Relaxed crystal structures

PaScOs2 (Fm-3m), relaxed in r2SCAN:
{"group": "Fm-3m", "cell": {"a": 6.69}, "sites": [["Pa", "4a", 0, 0, 0], ["Sc", "4b", 0.5, 0.5, 0.5], ["Os", "8c", 0.25, 0.25, 0.25]]}

PaTaTc2 (Fm-3m), relaxed in r2SCAN:
{"group": "Fm-3m", "cell": {"a": 6.594}, "sites": [["Pa", "4a", 0, 0, 0], ["Ta", "4b", 0.5, 0.5, 0.5], ["Tc", "8c", 0.25, 0.25, 0.25]]}

Pa3Mo (Fm-3m), relaxed in r2SCAN:
{"group": "Fm-3m", "cell": {"a": 7.07}, "sites": [["Pa", "4a", 0, 0, 0], ["Mo", "4b", 0.5, 0.5, 0.5], ["Pa", "8c", 0.25, 0.25, 0.25]]}

PaHfMo2 (Fm-3m), relaxed in r2SCAN:
{"group": "Fm-3m", "cell": {"a": 6.731}, "sites": [["Pa", "4a", 0, 0, 0], ["Hf", "4b", 0.5, 0.5, 0.5], ["Mo", "8c", 0.25, 0.25, 0.25]]}

ThPaTc2 (Fm-3m), relaxed in r2SCAN:
{"group": "Fm-3m", "cell": {"a": 6.998}, "sites": [["Pa", "4a", 0, 0, 0], ["Th", "4b", 0.5, 0.5, 0.5], ["Tc", "8c", 0.25, 0.25, 0.25]]}

PaTaMo2 (Fm-3m), relaxed in PBEsol:
{"group": "Fm-3m", "cell": {"a": 6.576}, "sites": [["Pa", "4a", 0, 0, 0], ["Ta", "4b", 0.5, 0.5, 0.5], ["Mo", "8c", 0.25, 0.25, 0.25]]}

LuPaTc2 (Fm-3m), relaxed in PBEsol:
{"group": "Fm-3m", "cell": {"a": 6.693}, "sites": [["Pa", "4a", 0, 0, 0], ["Lu", "4b", 0.5, 0.5, 0.5], ["Tc", "8c", 0.25, 0.25, 0.25]]}
